Crystal record: MgAg2PbS4 (P-42m)

This crystal was derived from MgAg2SnS4 (P-42m; itself a constructed crystal) by replacing Sn by Pb.

How was it computed?
r2SCAN: meta-GGA DFT (our DFT code), gave the structure
PBEsol: plane-wave DFT (our DFT code), relaxed for itself

Computing times, on virtual CPUs of a shared AMD EPYC server
Method | k-points | One run
r2SCAN (our DFT code) | 7×7×7 | 74 s on 1 CPU
PBEsol (our DFT code) | 7×7×7 | 51 s on 1 CPU
mBEEF (VASP) | 7×7×7 | not given
One run is the wall time to compute the 8-atom cell from scratch, at fixed geometry with those k-points, plus any analysis of its bands, orbitals and charges, which differs between methods.

The formation energy's elemental references include the S8 molecule. For the thermal conductivity, force constants were fitted to randomly displaced supercells, with k-meshes of their own, for the phonons' Boltzmann equation with three-phonon, four-phonon and isotope scattering. The crystal is perfect, ordered and at its 0 K volume, and conduction and scattering by electrons are left out. With r2SCAN or PBEsol, half of about 90 measured crystals came within a fifth and nine in ten within a factor of 2, not counting the softest and most anharmonic, for which no value is given. Heat that tunnels between modes is added, by Wigner's formula. Where a gap was too narrow for Born charges, long-range dipole forces are left out, which in tests changed a value by up to about 10%. A learned potential lacks long-range dipole forces, and is typically 10 to 25% from DFT.

Where are the atoms?
The crystal is tetragonal (P-42m). Its primitive cell in extended XYZ format, in Å:
8
Lattice="5.7505 0 0 0 5.7505 0 0 0 5.959" pbc="T T T"
Mg 2.875 2.875 2.98
S 1.475 1.475 1.514
S 1.475 4.276 4.445
S 4.276 4.276 1.514
S 4.276 1.475 4.445
Ag 2.875 0 0
Ag 0 2.875 0
Pb 0 0 2.98

What is known of its stability?
At 0 K, r2SCAN finds no imaginary vibration at the zone centre.

What does the calculation predict?
Property | Method and value
Formation energy (eV/atom) | r2SCAN gives −0.543, PBEsol gives −0.414
Volume per atom (Å³) | r2SCAN gives 24.63, PBEsol gives 23.97
Mean lattice thermal conductivity at 300 K (W/(m K)) | r2SCAN gives 0.96, PBEsol gives 1.38
Bulk modulus (GPa) | PBEsol gives 58

It has no band gap in r2SCAN, and the states at the Fermi level are mainly S p and Ag d. With a new fit of force constants to other supercells, with denser k-meshes, and a denser mesh of phonons, r2SCAN gives a mean lattice thermal conductivity at 300 K of 0.88 W/(m K). r2SCAN+rVV10 in our DFT code has no result, as its electronic state failed the program's own checks.